Relaxed structures from a DFT study of gaseous SnCl3(NEtMe); name: trichloro(ethylmethylamido)tin

They can include metastable forms and fragments. An ion may have rearranged or come apart. Learned potentials proposed many of the starting structures.

The neutral form of SnCl3(NEtMe) (3 C, 3 Cl, 8 H, 1 N and 1 Sn atoms, singlet), relaxed in ωB97X-D3(BJ):
16
pbc="F F F"
Sn -1.369 0.811 0.824
Cl -2.637 -0.767 1.891
Cl -2.838 2.298 -0.118
Cl -0.21 1.937 2.465
C 0.8 -1.523 1.007
C 1.013 -0.616 -0.195
N -0.212 0.068 -0.608
C -0.031 0.889 -1.801
H 0.547 -0.951 1.917
H -0.007 -2.247 0.818
H 1.722 -2.078 1.235
H 1.823 0.111 0.019
H 1.353 -1.221 -1.056
H 0.756 1.658 -1.68
H 0.258 0.24 -2.646
H -0.969 1.393 -2.073

The cation of SnCl3(NEtMe) (3 C, 3 Cl, 8 H, 1 N and 1 Sn atoms, charge +1, doublet), relaxed in ωB97X-D3(BJ):
16
pbc="F F F"
Sn -1.403 1.159 1.037
Cl -2.885 -0.531 1.194
Cl -2.205 3.009 0.035
Cl -0.141 1.51 2.868
C 0.881 -1.535 0.765
C 1.211 -0.219 0.041
N -0.011 0.422 -0.396
C -0.326 0.433 -1.798
H 0.286 -1.364 1.675
H 0.338 -2.227 0.105
H 1.826 -2.009 1.069
H 1.716 0.469 0.741
H 1.863 -0.391 -0.829
H 0.473 0.972 -2.342
H -0.328 -0.608 -2.173
H -1.295 0.91 -1.992

The anion of SnCl3(NEtMe) (3 C, 3 Cl, 8 H, 1 N and 1 Sn atoms, charge -1, doublet), relaxed in ωB97X-D3(BJ):
16
pbc="F F F"
Sn -0.3 2.306 -0.282
Cl 1.923 3.339 0.119
Cl -2.15 2.356 1.396
Cl -0.891 1.934 -2.683
C -0.588 -1.766 1.031
C -0.806 -0.603 0.059
N 0.269 0.378 0.103
C 1.459 -0.071 -0.598
H -0.504 -1.384 2.061
H 0.331 -2.328 0.799
H -1.434 -2.474 0.987
H -1.752 -0.107 0.329
H -0.94 -1 -0.971
H 1.902 -0.957 -0.104
H 1.257 -0.343 -1.656
H 2.225 0.719 -0.589
